BeAg2SiS4 (I-42m)

BeAg2SiS4 was derived from BeCu2SiS4 (I-42m; itself a constructed crystal) by replacing Cu by Ag.

Method
r2SCAN: meta-GGA DFT (our DFT code), gave the structure
HSE06: hybrid DFT (VASP), at the r2SCAN geometry
PBEsol: plane-wave DFT (our DFT code), relaxed for itself

Computing times, on virtual CPUs of a shared AMD EPYC server
Method | k-points | One run
r2SCAN (our DFT code) | 6×6×6 | 48 s on 1 CPU
PBEsol (our DFT code) | 6×6×6 | 23 s on 1 CPU
HSE06 (VASP) | 4×4×4 | not given
DD-r2SCANH (our DFT code) | 4×4×4 | 54 s on 2 CPUs
One run is the wall time to compute the 8-atom cell from scratch, at fixed geometry with those k-points, plus any analysis of its bands, orbitals and charges, which differs between methods. One run of DD-r2SCANH (our DFT code) leaves out the run for its permittivity.

The formation energy's elemental references include the S8 molecule.

Structure
The crystal is tetragonal (I-42m). Its primitive cell in extended XYZ format, in Å:
8
Lattice="6.1323 -2.498 -2.498 6.1323 2.498 2.498 -6.1323 -2.498 2.498" pbc="T T T"
Be 0 0 0
Si 6.132 0 0
S 7.355 -1.248 -1.248
S 4.91 -1.248 1.248
S 7.355 1.248 1.248
S -1.223 -1.25 1.25
Ag 3.066 0 2.498
Ag 3.066 -2.498 0

Be has 4 S at 2.15 Å; Si has 4 S at 2.15 Å; Ag has 4 S at 2.55 Å.

Properties
Property | Method and value
Band gap (eV) | r2SCAN gives 2.05, HSE06 gives 2.75, PBEsol gives 1.55
Formation energy (eV/atom) | r2SCAN gives −0.623, PBEsol gives −0.524
Volume per atom (Å³) | r2SCAN gives 19.13, PBEsol gives 18.58
Mean static permittivity | r2SCAN gives 8.5, PBEsol gives 9.1
Bulk modulus (GPa) | PBEsol gives 78
Harmonic-mean electron mass (m_e) | r2SCAN gives 0.281, PBEsol gives 0.247

In r2SCAN the valence edge is mainly S p.

Stability
At 0 K, r2SCAN finds no imaginary vibration at the zone centre.